Relaxed structures from a DFT study of these cases:
- pentakis(dimethylamido)tantalum adsorbed on TiN(111), with a full layer of O in the places of the next N, and H on one O in three
- the reaction O-H* + Ta(NMe2)5 → O-Ta(NMe2)4* + HNMe2 (Ta(NMe2)5 = pentakis(dimethylamido)tantalum) on TiN(111), with a full layer of O in the places of the next N, and H on one O in three

They can include metastable forms and reference structures, such as a clean host or a free molecule. Learned potentials proposed many of the starting structures, and made any amorphous part.

A slab (C10H34N41O24TaTi48), relaxed in r2SCAN+rVV10 with the first 48 atoms held:
158
Lattice="10.3475 0 0 -5.1737 8.9612 0 0 0 32.5" pbc="T T F"
O 1.725 0 6
O 6.898 0 6
O -0.862 1.494 6
O 4.312 1.494 6
O 1.725 2.987 6
O 6.898 2.987 6
O -0.862 4.481 6
O 4.312 4.481 6
O -3.449 5.974 6
O 1.725 5.974 6
O -0.862 7.468 6
O 4.312 7.468 6
Ti 3.449 0 6.95
Ti 8.623 0 6.95
Ti 0.862 1.494 6.95
Ti 6.036 1.494 6.95
Ti -1.725 2.987 6.95
Ti 3.449 2.987 6.95
Ti 0.862 4.481 6.95
Ti 6.036 4.481 6.95
Ti -1.725 5.974 6.95
Ti 3.449 5.974 6.95
Ti -4.312 7.468 6.95
Ti 0.862 7.468 6.95
N 0 0 8.17
N 5.174 0 8.17
N 2.587 1.494 8.17
N 7.761 1.494 8.17
N 0 2.987 8.17
N 5.174 2.987 8.17
N -2.587 4.481 8.17
N 2.587 4.481 8.17
N 0 5.974 8.17
N 5.174 5.974 8.17
N -2.587 7.468 8.17
N 2.587 7.468 8.17
Ti 1.725 0 9.389
Ti 6.898 0 9.389
Ti -0.862 1.494 9.389
Ti 4.312 1.494 9.389
Ti 1.725 2.987 9.389
Ti 6.898 2.987 9.389
Ti -0.862 4.481 9.389
Ti 4.312 4.481 9.389
Ti -3.449 5.974 9.389
Ti 1.725 5.974 9.389
Ti -0.862 7.468 9.389
Ti 4.312 7.468 9.389
N 0.86 1.497 10.612
N 6.034 1.498 10.612
N -1.72 2.986 10.612
N 3.453 2.987 10.613
N 0.86 4.475 10.612
N 6.034 4.475 10.613
N -1.727 5.977 10.611
N 3.446 5.977 10.613
N -4.308 7.468 10.612
N 0.866 7.467 10.612
N -1.727 8.958 10.612
N 3.447 8.958 10.612
Ti 5.175 0.002 11.832
Ti 2.584 1.495 11.836
Ti 7.757 1.493 11.835
Ti 2.586 4.478 11.836
Ti 7.761 4.476 11.833
Ti 0 5.972 11.83
Ti 5.171 5.973 11.833
Ti -2.586 7.466 11.845
Ti 2.589 7.47 11.848
Ti -5.173 8.96 11.834
Ti 0 2.988 11.853
Ti 5.171 2.987 11.852
N -0.856 1.503 13.067
N 4.318 1.504 13.069
N 1.711 2.985 13.07
N 6.888 2.986 13.07
N -0.855 4.465 13.065
N 4.317 4.469 13.068
N -3.445 5.982 13.062
N 1.727 5.979 13.068
N -0.875 7.469 13.061
N 4.296 7.465 13.064
N -3.444 8.952 13.066
N 1.73 8.95 13.066
Ti 3.486 0.07 14.245
Ti 8.661 0.066 14.241
Ti 3.369 2.986 14.249
Ti 6.076 4.548 14.249
Ti -1.686 5.9 14.234
Ti 3.489 5.903 14.249
Ti 0.779 7.47 14.244
Ti 5.953 7.466 14.242
Ti 0.899 1.434 14.262
Ti 6.079 1.424 14.252
Ti 8.555 2.984 14.257
Ti 0.894 4.532 14.259
O -0.003 5.985 15.248
O 2.588 1.491 15.276
O 7.762 1.49 15.273
O -2.586 4.483 15.269
O 2.581 4.483 15.267
O 5.172 5.974 15.271
O -5.168 8.955 15.258
O -0.003 8.96 15.27
O -0.009 2.972 15.411
O 5.176 2.987 15.387
O -2.589 7.449 15.356
O 2.585 7.468 15.384
H -2.587 7.446 16.319
H 2.586 7.486 16.347
H -0.049 2.931 16.4
H 5.181 2.992 16.351
H -0.812 4.971 17.208
H 9.161 0.899 17.351
H -1.89 8.866 17.429
H 8.015 3.221 17.581
H 3.204 4.647 17.64
H 0.898 4.798 17.584
H 3.395 2.894 17.67
H 4.47 8.19 17.653
H -3.62 8.607 17.767
C -0.106 4.661 17.982
C 9.243 0.141 18.125
C -2.637 8.725 18.226
C 3.389 3.788 18.297
N -0.352 3.264 18.361
C -1.804 3.131 18.54
H 3.052 8.864 18.485
H 4.386 3.93 18.746
H 4.641 1.167 18.797
H -0.243 5.34 18.838
H -2.374 7.799 18.764
H 8.278 2.182 18.997
N 2.557 0.91 19.113
N -0.258 0.574 19.214
H -2.175 3.938 19.19
N 2.365 3.672 19.319
H 2.142 5.778 19.433
Ta 1.003 2.166 19.487
C 3.909 1.076 19.615
H 5.481 7.547 19.697
C 2.311 4.907 20.082
H 4.204 0.197 20.206
H 3.992 1.959 20.245
C 5.052 8.444 20.169
H 3.265 5.081 20.603
H 4.07 8.158 20.572
H 1.511 4.876 20.823
H -4.65 8.723 21.004
H 8.959 2.279 21.239
N 0.7 2.417 21.422
C -0.626 2.389 22.01
H 2.719 2.597 21.963
C 1.736 2.538 22.428
H -0.827 3.316 22.564
H -0.728 1.551 22.714
H 1.591 3.443 23.035
H 1.727 1.677 23.11

A slab (C10H34N41O24TaTi48), relaxed in r2SCAN+rVV10 with the first 48 atoms held:
158
Lattice="10.3475 0 0 -5.1737 8.9612 0 0 0 32.5" pbc="T T F"
O 1.725 0 6
O 6.898 0 6
O -0.862 1.494 6
O 4.312 1.494 6
O 1.725 2.987 6
O 6.898 2.987 6
O -0.862 4.481 6
O 4.312 4.481 6
O -3.449 5.974 6
O 1.725 5.974 6
O -0.862 7.468 6
O 4.312 7.468 6
Ti 3.449 0 6.95
Ti 8.623 0 6.95
Ti 0.862 1.494 6.95
Ti 6.036 1.494 6.95
Ti -1.725 2.987 6.95
Ti 3.449 2.987 6.95
Ti 0.862 4.481 6.95
Ti 6.036 4.481 6.95
Ti -1.725 5.974 6.95
Ti 3.449 5.974 6.95
Ti -4.312 7.468 6.95
Ti 0.862 7.468 6.95
N 0 0 8.17
N 5.174 0 8.17
N 2.587 1.494 8.17
N 7.761 1.494 8.17
N 0 2.987 8.17
N 5.174 2.987 8.17
N -2.587 4.481 8.17
N 2.587 4.481 8.17
N 0 5.974 8.17
N 5.174 5.974 8.17
N -2.587 7.468 8.17
N 2.587 7.468 8.17
Ti 1.725 0 9.389
Ti 6.898 0 9.389
Ti -0.862 1.494 9.389
Ti 4.312 1.494 9.389
Ti 1.725 2.987 9.389
Ti 6.898 2.987 9.389
Ti -0.862 4.481 9.389
Ti 4.312 4.481 9.389
Ti -3.449 5.974 9.389
Ti 1.725 5.974 9.389
Ti -0.862 7.468 9.389
Ti 4.312 7.468 9.389
N 0.86 1.497 10.612
N 6.033 1.497 10.612
N -1.721 2.986 10.612
N 3.454 2.988 10.613
N 0.861 4.477 10.612
N 6.032 4.477 10.613
N -1.726 5.977 10.612
N 3.447 5.978 10.613
N -4.308 7.466 10.612
N 0.867 7.467 10.612
N -1.726 8.957 10.612
N 3.446 8.957 10.612
Ti 2.587 1.494 11.832
Ti 7.757 1.492 11.832
Ti 0.002 2.989 11.847
Ti 2.588 4.479 11.837
Ti 7.759 4.479 11.832
Ti -0.001 5.974 11.833
Ti 5.17 5.974 11.837
Ti -2.588 7.468 11.848
Ti 0 8.959 11.835
Ti 5.173 8.958 11.83
Ti 5.177 2.985 11.851
Ti 2.587 7.467 11.852
N -0.86 1.498 13.063
N 4.317 1.504 13.068
N 1.713 2.986 13.065
N 6.882 2.987 13.066
N -0.857 4.467 13.063
N 4.315 4.474 13.073
N -3.443 5.983 13.066
N 1.732 5.982 13.068
N -0.873 7.466 13.068
N 4.298 7.465 13.068
N -3.439 8.949 13.062
N 1.73 8.949 13.066
Ti 0.906 1.422 14.238
Ti 6.075 1.421 14.247
Ti 8.535 2.983 14.242
Ti 0.903 4.545 14.245
Ti 6.075 4.549 14.249
Ti -1.683 5.901 14.245
Ti 5.958 7.468 14.242
Ti 3.493 0.067 14.25
Ti 8.653 0.052 14.252
Ti 3.369 2.989 14.251
Ti 3.479 5.918 14.27
Ti 0.797 7.465 14.252
O 0.012 0.004 15.247
O 2.585 1.493 15.27
O 7.761 1.491 15.27
O 2.586 4.477 15.277
O 7.76 4.479 15.271
O 0.002 5.962 15.259
O 5.176 5.98 15.267
O 0 8.959 15.272
O -0.017 2.974 15.357
O 5.176 2.984 15.386
O -2.584 7.465 15.384
O 2.571 7.471 15.411
H -0.025 2.969 16.319
H 5.188 2.972 16.349
H -2.578 7.464 16.347
H 2.51 7.495 16.405
H 9.12 0.223 17.24
H 0.151 7.487 17.347
H 1.582 3.141 17.385
H 4.611 7.585 17.548
H 6.85 0.676 17.55
H 5.617 5.492 17.645
H 0.486 4.502 17.718
H 4.177 4.473 17.67
H -1.037 6.22 17.655
C 4.003 8.38 17.978
C -0.452 7.028 18.126
C 1.066 3.701 18.18
C 4.952 4.914 18.3
N 2.652 7.908 18.312
C 7.002 0.15 18.502
H -1.172 7.781 18.494
H 0.379 3.003 18.688
H 3.3 2.551 18.821
H 5.558 4.114 18.756
H 4.518 8.785 18.861
H 0.86 8.875 18.931
N 2.044 4.24 19.104
H 7.513 0.85 19.181
N 0.358 6.513 19.207
N 4.351 5.759 19.317
H 6.081 6.982 19.423
Ta 2.369 6.207 19.475
C 2.839 3.143 19.627
H -1.064 5.016 19.696
C 5.405 6.411 20.075
H 2.203 2.454 20.202
C -0.508 5.842 20.165
H 3.632 3.506 20.279
H 6.023 5.663 20.595
H -1.254 6.544 20.569
H 4.99 7.095 20.816
H 0.061 5.43 21
H 1.294 8.361 21.191
N 2.449 6.617 21.405
H 3.612 4.967 21.975
C 1.763 7.763 21.973
C 3.068 5.797 22.425
H 2.465 8.404 22.523
H 0.98 7.446 22.676
H 3.777 6.384 23.024
H 2.316 5.386 23.113

A slab (C10H34N41O24TaTi48), relaxed in r2SCAN+rVV10 with the first 48 atoms held:
158
Lattice="10.3475 0 0 -5.1737 8.9612 0 0 0 32.5" pbc="T T F"
O 1.725 0 6
O 6.898 0 6
O -0.862 1.494 6
O 4.312 1.494 6
O 1.725 2.987 6
O 6.898 2.987 6
O -0.862 4.481 6
O 4.312 4.481 6
O -3.449 5.974 6
O 1.725 5.974 6
O -0.862 7.468 6
O 4.312 7.468 6
Ti 3.449 0 6.95
Ti 8.623 0 6.95
Ti 0.862 1.494 6.95
Ti 6.036 1.494 6.95
Ti -1.725 2.987 6.95
Ti 3.449 2.987 6.95
Ti 0.862 4.481 6.95
Ti 6.036 4.481 6.95
Ti -1.725 5.974 6.95
Ti 3.449 5.974 6.95
Ti -4.312 7.468 6.95
Ti 0.862 7.468 6.95
N 0 0 8.17
N 5.174 0 8.17
N 2.587 1.494 8.17
N 7.761 1.494 8.17
N 0 2.987 8.17
N 5.174 2.987 8.17
N -2.587 4.481 8.17
N 2.587 4.481 8.17
N 0 5.974 8.17
N 5.174 5.974 8.17
N -2.587 7.468 8.17
N 2.587 7.468 8.17
Ti 1.725 0 9.389
Ti 6.898 0 9.389
Ti -0.862 1.494 9.389
Ti 4.312 1.494 9.389
Ti 1.725 2.987 9.389
Ti 6.898 2.987 9.389
Ti -0.862 4.481 9.389
Ti 4.312 4.481 9.389
Ti -3.449 5.974 9.389
Ti 1.725 5.974 9.389
Ti -0.862 7.468 9.389
Ti 4.312 7.468 9.389
N 0.86 1.498 10.611
N 6.034 1.496 10.613
N -1.72 2.987 10.613
N 3.453 2.986 10.611
N 0.86 4.477 10.614
N 6.034 4.477 10.611
N -1.726 5.977 10.612
N 3.447 5.978 10.613
N -4.307 7.467 10.613
N 0.866 7.467 10.612
N -1.726 8.957 10.613
N 3.446 8.956 10.611
Ti 2.585 1.494 11.832
Ti 7.76 1.492 11.834
Ti 2.589 4.479 11.834
Ti 7.759 4.479 11.833
Ti -0.002 5.974 11.835
Ti 5.173 5.974 11.835
Ti 0.002 8.959 11.834
Ti 5.174 8.959 11.83
Ti 0 2.988 11.852
Ti 5.174 2.988 11.851
Ti -2.586 7.467 11.85
Ti 2.587 7.468 11.851
N -0.856 1.501 13.066
N 4.317 1.503 13.066
N 1.712 2.987 13.067
N 6.885 2.986 13.066
N -0.857 4.469 13.067
N 4.317 4.469 13.068
N -3.444 5.983 13.068
N 1.73 5.983 13.068
N -0.874 7.465 13.069
N 4.299 7.467 13.067
N -3.444 8.949 13.065
N 1.73 8.949 13.068
Ti 3.488 0.066 14.243
Ti 8.662 0.066 14.248
Ti 0.903 1.42 14.247
Ti 6.076 1.422 14.249
Ti 8.542 2.986 14.246
Ti 6.075 4.546 14.248
Ti 3.369 2.987 14.25
Ti 0.902 4.548 14.25
Ti -1.685 5.901 14.253
Ti 3.489 5.904 14.25
Ti 0.78 7.465 14.252
Ti 5.955 7.468 14.251
O 10.346 0 15.269
O 2.583 1.489 15.262
O 7.76 1.497 15.264
O 2.588 4.478 15.272
O 7.758 4.48 15.273
O -0.002 5.97 15.274
O 5.174 5.976 15.263
O 0 8.959 15.272
O 0.004 2.98 15.367
O 5.175 2.98 15.379
O -2.588 7.468 15.386
O 2.588 7.462 15.383
H -0.027 2.987 16.331
H 5.168 2.966 16.344
H 2.587 7.459 16.347
H -2.581 7.478 16.35
H 4.001 0.981 17.23
H -1.122 4.23 17.44
H 7.205 0.321 17.493
H 4.299 4.714 17.53
H 6.076 4.78 17.511
H 8.968 0.398 17.599
H -1.098 2.543 18.03
H 3.867 2.575 17.995
C 5.196 4.902 18.145
C 8.05 0.179 18.167
C 3.969 1.509 18.19
H 0.03 8.197 18.216
C -1.133 3.589 18.335
H -2.364 5.867 18.446
H 5.139 5.964 18.437
H 2.936 8.074 18.46
H 3.052 1.18 18.704
H -0.222 3.822 18.909
N 5.15 1.217 18.988
N 8.019 3.852 19.116
C 0.014 8.733 19.177
N 7.918 1.023 19.331
N 5.254 4.03 19.297
C -2.371 5.281 19.38
H 3.142 3.974 19.538
H -0.335 1.138 19.678
Ta 6.568 2.517 19.681
H -0.891 8.403 19.71
H 0.885 8.431 19.756
H -1.481 5.589 19.948
H 7.088 5.554 19.946
C 4.059 4.193 20.106
C 9.076 0.872 20.193
H 3.974 5.232 20.458
H 4.006 8.788 20.523
H 4.082 3.535 20.976
H 8.99 1.504 21.079
N 6.505 2.478 21.651
H 5.621 0.576 21.762
H 7.378 4.371 21.898
C 5.983 1.366 22.42
C 6.98 3.553 22.497
H 6.758 0.942 23.073
H 5.148 1.685 23.06
H 6.169 3.949 23.125
H 7.778 3.203 23.168

A slab (C10H34N41O24TaTi48), relaxed in r2SCAN+rVV10 with the first 48 atoms held:
158
Lattice="10.3475 0 0 -5.1737 8.9612 0 0 0 32.5" pbc="T T F"
O 1.725 0 6
O 6.898 0 6
O -0.862 1.494 6
O 4.312 1.494 6
O 1.725 2.987 6
O 6.898 2.987 6
O -0.862 4.481 6
O 4.312 4.481 6
O -3.449 5.974 6
O 1.725 5.974 6
O -0.862 7.468 6
O 4.312 7.468 6
Ti 3.449 0 6.95
Ti 8.623 0 6.95
Ti 0.862 1.494 6.95
Ti 6.036 1.494 6.95
Ti -1.725 2.987 6.95
Ti 3.449 2.987 6.95
Ti 0.862 4.481 6.95
Ti 6.036 4.481 6.95
Ti -1.725 5.974 6.95
Ti 3.449 5.974 6.95
Ti -4.312 7.468 6.95
Ti 0.862 7.468 6.95
N 0 0 8.17
N 5.174 0 8.17
N 2.587 1.494 8.17
N 7.761 1.494 8.17
N 0 2.987 8.17
N 5.174 2.987 8.17
N -2.587 4.481 8.17
N 2.587 4.481 8.17
N 0 5.974 8.17
N 5.174 5.974 8.17
N -2.587 7.468 8.17
N 2.587 7.468 8.17
Ti 1.725 0 9.389
Ti 6.898 0 9.389
Ti -0.862 1.494 9.389
Ti 4.312 1.494 9.389
Ti 1.725 2.987 9.389
Ti 6.898 2.987 9.389
Ti -0.862 4.481 9.389
Ti 4.312 4.481 9.389
Ti -3.449 5.974 9.389
Ti 1.725 5.974 9.389
Ti -0.862 7.468 9.389
Ti 4.312 7.468 9.389
N 0.859 1.497 10.612
N 6.033 1.497 10.612
N -1.721 2.986 10.613
N 3.453 2.987 10.612
N 0.86 4.476 10.611
N 6.034 4.476 10.612
N -1.727 5.977 10.613
N 3.448 5.977 10.613
N -4.307 7.467 10.612
N 0.866 7.467 10.612
N -1.727 8.957 10.612
N 3.447 8.958 10.612
Ti 2.585 1.492 11.832
Ti 7.758 1.492 11.833
Ti 2.587 4.479 11.832
Ti 7.76 4.479 11.835
Ti -0.001 5.973 11.832
Ti 5.174 5.973 11.833
Ti 0 8.96 11.833
Ti 5.174 8.959 11.833
Ti 0 2.988 11.85
Ti 5.174 2.989 11.851
Ti -2.587 7.467 11.851
Ti 2.587 7.468 11.85
N -0.858 1.501 13.065
N 4.315 1.503 13.065
N 1.711 2.987 13.066
N 6.884 2.987 13.067
N -0.855 4.47 13.067
N 4.319 4.468 13.067
N -3.443 5.982 13.069
N 1.73 5.984 13.066
N -0.875 7.466 13.067
N 4.299 7.467 13.067
N -3.443 8.949 13.066
N 1.731 8.949 13.067
Ti 3.486 0.069 14.25
Ti 0.901 1.423 14.247
Ti 6.074 1.424 14.246
Ti 3.368 2.986 14.248
Ti 8.544 2.986 14.243
Ti 3.49 5.904 14.243
Ti 0.783 7.468 14.248
Ti 5.957 7.466 14.246
Ti 8.661 0.07 14.254
Ti 6.078 4.549 14.255
Ti 0.903 4.551 14.253
Ti -1.683 5.901 14.252
O 5.167 0.002 15.26
O 10.341 0.002 15.264
O 2.583 1.49 15.27
O 7.756 1.49 15.27
O 2.585 4.477 15.263
O 7.761 4.476 15.272
O 0.002 5.974 15.272
O 5.173 5.973 15.272
O 0.004 2.989 15.371
O 5.172 2.985 15.387
O -2.581 7.462 15.376
O 2.592 7.462 15.377
H -0.026 2.972 16.334
H 2.595 7.426 16.342
H -2.575 7.457 16.34
H 5.167 2.973 16.35
H 3.805 5.345 17.357
H 1.499 0.075 17.48
H 6.782 0.246 17.509
H 8.723 2.462 17.484
H 5.796 7.498 17.538
H 0.675 7.693 17.459
H -0.137 1.61 17.971
H 2.298 6.048 17.977
C -3.956 8.194 18.133
C 1.008 8.519 18.109
C -1.006 2.156 18.342
C 3.23 5.564 18.267
H 5.261 0.086 18.407
H -3.018 7.69 18.439
H 5.792 5.392 18.635
H 6.773 2.334 18.723
H 2.972 4.594 18.722
H -0.665 3.077 18.843
N 8.568 1.32 19.238
N 3.996 6.389 19.183
N 1.745 8.039 19.253
N -4.694 8.639 19.289
H 0.592 6.26 19.404
H 1.586 1.484 19.473
C 5.213 5.669 19.529
C 7.358 2.035 19.608
Ta 3.695 8.325 19.758
C 0.935 7.109 20.016
C 1.27 0.611 20.066
H 7.611 2.961 20.146
H 4.963 4.733 20.05
H 6.72 1.425 20.248
H 5.853 6.266 20.179
H 2.188 0.128 20.438
H 0.033 7.61 20.402
H 0.711 0.979 20.928
H 1.488 6.706 20.866
N 3.685 8.291 21.736
H 3.891 6.207 21.899
H 8.655 1.41 21.96
C 3.802 7.086 22.536
C 8.719 0.51 22.57
H 7.816 0.449 23.193
H 9.579 0.614 23.247
H 2.921 6.956 23.181
H 4.684 7.132 23.19

A slab (C10H34N41O24TaTi48), relaxed in r2SCAN+rVV10 with the first 48 atoms held:
158
Lattice="10.3475 0 0 -5.1737 8.9612 0 0 0 32.5" pbc="T T F"
O 1.725 0 6
O 6.898 0 6
O -0.862 1.494 6
O 4.312 1.494 6
O 1.725 2.987 6
O 6.898 2.987 6
O -0.862 4.481 6
O 4.312 4.481 6
O -3.449 5.974 6
O 1.725 5.974 6
O -0.862 7.468 6
O 4.312 7.468 6
Ti 3.449 0 6.95
Ti 8.623 0 6.95
Ti 0.862 1.494 6.95
Ti 6.036 1.494 6.95
Ti -1.725 2.987 6.95
Ti 3.449 2.987 6.95
Ti 0.862 4.481 6.95
Ti 6.036 4.481 6.95
Ti -1.725 5.974 6.95
Ti 3.449 5.974 6.95
Ti -4.312 7.468 6.95
Ti 0.862 7.468 6.95
N 0 0 8.17
N 5.174 0 8.17
N 2.587 1.494 8.17
N 7.761 1.494 8.17
N 0 2.987 8.17
N 5.174 2.987 8.17
N -2.587 4.481 8.17
N 2.587 4.481 8.17
N 0 5.974 8.17
N 5.174 5.974 8.17
N -2.587 7.468 8.17
N 2.587 7.468 8.17
Ti 1.725 0 9.389
Ti 6.898 0 9.389
Ti -0.862 1.494 9.389
Ti 4.312 1.494 9.389
Ti 1.725 2.987 9.389
Ti 6.898 2.987 9.389
Ti -0.862 4.481 9.389
Ti 4.312 4.481 9.389
Ti -3.449 5.974 9.389
Ti 1.725 5.974 9.389
Ti -0.862 7.468 9.389
Ti 4.312 7.468 9.389
N 0.86 1.498 10.612
N 6.034 1.497 10.614
N -1.72 2.987 10.614
N 3.453 2.986 10.612
N 0.861 4.475 10.614
N 6.033 4.476 10.611
N -1.727 5.976 10.612
N 3.447 5.977 10.613
N -4.308 7.467 10.613
N 0.866 7.468 10.612
N -1.727 8.958 10.612
N 3.446 8.957 10.611
Ti 0 0 11.833
Ti 2.585 1.495 11.834
Ti 7.761 1.491 11.837
Ti 2.588 4.479 11.837
Ti 7.758 4.477 11.836
Ti -0.001 5.972 11.831
Ti 5.174 5.972 11.835
Ti -2.587 7.469 11.846
Ti 2.589 7.466 11.848
Ti 0.001 8.96 11.833
Ti -0.002 2.988 11.853
Ti 5.172 2.988 11.852
N -0.856 1.502 13.068
N 4.316 1.506 13.066
N 1.717 2.987 13.071
N 6.885 2.985 13.067
N -0.857 4.467 13.067
N 4.318 4.467 13.07
N -3.446 5.98 13.068
N 1.729 5.984 13.064
N -0.877 7.465 13.063
N 4.298 7.468 13.065
N -3.445 8.95 13.064
N 1.73 8.951 13.067
Ti 3.483 0.071 14.241
Ti 0.903 1.424 14.248
Ti 8.543 2.981 14.249
Ti 0.901 4.55 14.247
Ti -1.687 5.9 14.246
Ti 3.488 5.906 14.243
Ti 0.779 7.463 14.243
Ti 5.955 7.467 14.247
Ti 8.66 0.069 14.251
Ti 6.071 1.434 14.252
Ti 3.381 2.986 14.263
Ti 6.069 4.536 14.259
O -0.009 8.953 15.247
O 2.586 1.488 15.273
O 7.755 1.489 15.271
O 2.582 4.481 15.268
O 7.757 4.475 15.265
O -0.005 5.973 15.271
O 5.175 5.979 15.261
O 5.172 8.958 15.268
O 0.001 2.994 15.381
O 5.18 2.977 15.413
O -2.585 7.472 15.375
O 2.587 7.463 15.381
H 0.016 3.004 16.346
H 2.589 7.449 16.344
H -2.56 7.489 16.338
H 5.231 2.968 16.398
H 3.878 4.593 17.231
H 5.301 0.808 17.407
H -0.662 1.416 17.382
H -1.83 4.637 17.612
H 5.49 5.164 17.644
H 3.216 2.349 17.68
H -2.884 6.042 17.662
H 1.216 8.421 17.71
H 8.229 0.592 17.895
C 4.632 4.618 18.025
C 5.657 0.136 18.181
C 9.08 1.159 18.261
C -2.248 5.387 18.281
N 4.994 3.256 18.437
H 0.06 3.438 18.47
H -0.356 8.456 18.498
C 3.738 2.522 18.632
H -1.434 6.007 18.685
H 9.708 0.51 18.89
H 4.197 5.181 18.865
N 8.655 2.34 18.994
H 3.905 1.561 19.112
N 6.236 0.853 19.289
H 3.059 3.108 19.269
N 7.311 4.785 19.334
C -0.51 3.1 19.355
Ta 6.736 2.83 19.482
H 6.155 6.546 19.564
H 2.351 8.211 19.803
H 0.179 2.475 19.941
H -0.761 3.984 19.938
C 6.749 5.84 20.161
C 1.586 8.862 20.254
H -2.797 6.423 20.64
H 0.785 8.204 20.625
H 6.105 5.43 20.939
H 7.213 0.409 21.106
H 4.554 2.065 21.341
N 6.474 2.909 21.433
H -2.01 3.764 21.869
C 5.267 2.432 22.08
C 7.462 3.37 22.386
H 4.786 3.234 22.656
H 5.491 1.61 22.775
H 7.789 2.554 23.045
H 7.054 4.168 23.022

A slab (C10H34N41O24TaTi48), relaxed in r2SCAN+rVV10 with the first 48 atoms held:
158
Lattice="10.3475 0 0 -5.1737 8.9612 0 0 0 32.5" pbc="T T F"
O 1.725 0 6
O 6.898 0 6
O -0.862 1.494 6
O 4.312 1.494 6
O 1.725 2.987 6
O 6.898 2.987 6
O -0.862 4.481 6
O 4.312 4.481 6
O -3.449 5.974 6
O 1.725 5.974 6
O -0.862 7.468 6
O 4.312 7.468 6
Ti 3.449 0 6.95
Ti 8.623 0 6.95
Ti 0.862 1.494 6.95
Ti 6.036 1.494 6.95
Ti -1.725 2.987 6.95
Ti 3.449 2.987 6.95
Ti 0.862 4.481 6.95
Ti 6.036 4.481 6.95
Ti -1.725 5.974 6.95
Ti 3.449 5.974 6.95
Ti -4.312 7.468 6.95
Ti 0.862 7.468 6.95
N 0 0 8.17
N 5.174 0 8.17
N 2.587 1.494 8.17
N 7.761 1.494 8.17
N 0 2.987 8.17
N 5.174 2.987 8.17
N -2.587 4.481 8.17
N 2.587 4.481 8.17
N 0 5.974 8.17
N 5.174 5.974 8.17
N -2.587 7.468 8.17
N 2.587 7.468 8.17
Ti 1.725 0 9.389
Ti 6.898 0 9.389
Ti -0.862 1.494 9.389
Ti 4.312 1.494 9.389
Ti 1.725 2.987 9.389
Ti 6.898 2.987 9.389
Ti -0.862 4.481 9.389
Ti 4.312 4.481 9.389
Ti -3.449 5.974 9.389
Ti 1.725 5.974 9.389
Ti -0.862 7.468 9.389
Ti 4.312 7.468 9.389
N 0.86 1.497 10.612
N 6.034 1.497 10.612
N -1.72 2.986 10.613
N 3.454 2.987 10.612
N 0.86 4.476 10.612
N 6.034 4.476 10.612
N -1.727 5.977 10.612
N 3.447 5.978 10.612
N -4.307 7.467 10.612
N 0.866 7.467 10.612
N -1.727 8.957 10.612
N 3.447 8.958 10.613
Ti 5.174 -0.001 11.833
Ti 2.585 1.492 11.832
Ti 7.758 1.493 11.836
Ti -2.586 4.478 11.834
Ti 2.588 4.479 11.832
Ti -0.003 5.974 11.832
Ti 5.172 5.973 11.833
Ti 2.587 7.469 11.85
Ti -5.173 8.959 11.833
Ti 0 2.988 11.851
Ti 5.175 2.987 11.851
Ti -2.588 7.468 11.85
N -0.857 1.502 13.067
N 4.317 1.503 13.066
N 1.712 2.987 13.065
N 6.885 2.986 13.069
N -0.857 4.468 13.067
N 4.317 4.468 13.065
N -3.444 5.983 13.067
N 1.729 5.983 13.066
N -0.876 7.467 13.066
N 4.299 7.467 13.067
N -3.443 8.948 13.067
N 1.731 8.95 13.068
Ti 3.487 0.066 14.247
Ti 0.902 1.422 14.246
Ti 3.367 2.988 14.248
Ti 0.9 4.548 14.248
Ti 6.074 4.546 14.246
Ti -1.685 5.903 14.249
Ti 3.49 5.901 14.248
Ti 0.781 7.468 14.246
Ti 8.664 0.068 14.252
Ti 6.076 1.422 14.251
Ti 8.541 2.985 14.251
Ti 5.956 7.466 14.252
O 5.171 0 15.271
O 2.587 1.497 15.26
O 7.758 1.489 15.273
O -2.586 4.479 15.272
O 2.584 4.481 15.269
O -0.001 5.978 15.263
O 5.17 5.972 15.264
O -5.171 8.959 15.272
O 0 2.978 15.377
O 5.172 2.985 15.385
O -2.586 7.46 15.378
O 2.59 7.462 15.369
H 0.003 2.968 16.341
H 5.168 2.985 16.349
H -2.593 7.457 16.343
H 2.568 7.462 16.332
H 6.586 5.384 17.329
H 3.629 0.223 17.516
H 1.851 0.257 17.462
H -0.885 4.735 17.516
H 0.886 4.738 17.489
H 1.339 8.64 17.486
H 1.365 6.925 17.977
H -3.928 7.024 17.986
C 2.73 0.396 18.112
C 0.004 4.559 18.125
C 6.478 5.969 18.252
C 1.394 7.952 18.345
H 2.719 1.461 18.4
H 0.029 3.492 18.423
H 7.616 3.663 18.601
H 5.428 1.293 18.738
H 5.512 5.687 18.699
H 2.361 8.128 18.842
N -2.771 5.714 19.167
N 0.284 8.191 19.247
N 0.006 5.411 19.289
N -2.479 8.49 19.266
H -4.597 8.575 19.439
C 7.565 4.296 19.501
H 2.123 5.38 19.487
C 5.466 0.635 19.621
Ta -1.254 6.944 19.761
H 6.629 4.039 20.02
C -3.684 8.726 20.037
H -1.946 4.038 20.15
C 1.207 5.198 20.072
H 6.395 0.881 20.157
H 4.62 0.876 20.264
H 1.463 0.803 20.403
H 1.257 4.157 20.429
H 1.231 5.854 20.943
H -3.739 8.061 20.901
N -1.294 6.922 21.739
H -2.988 5.689 21.887
H 0.396 8.149 21.976
C -2.274 6.203 22.53
C -0.346 7.627 22.58
H -1.789 5.456 23.175
H -2.832 6.889 23.183
H 0.184 6.929 23.245
H -0.855 8.365 23.216
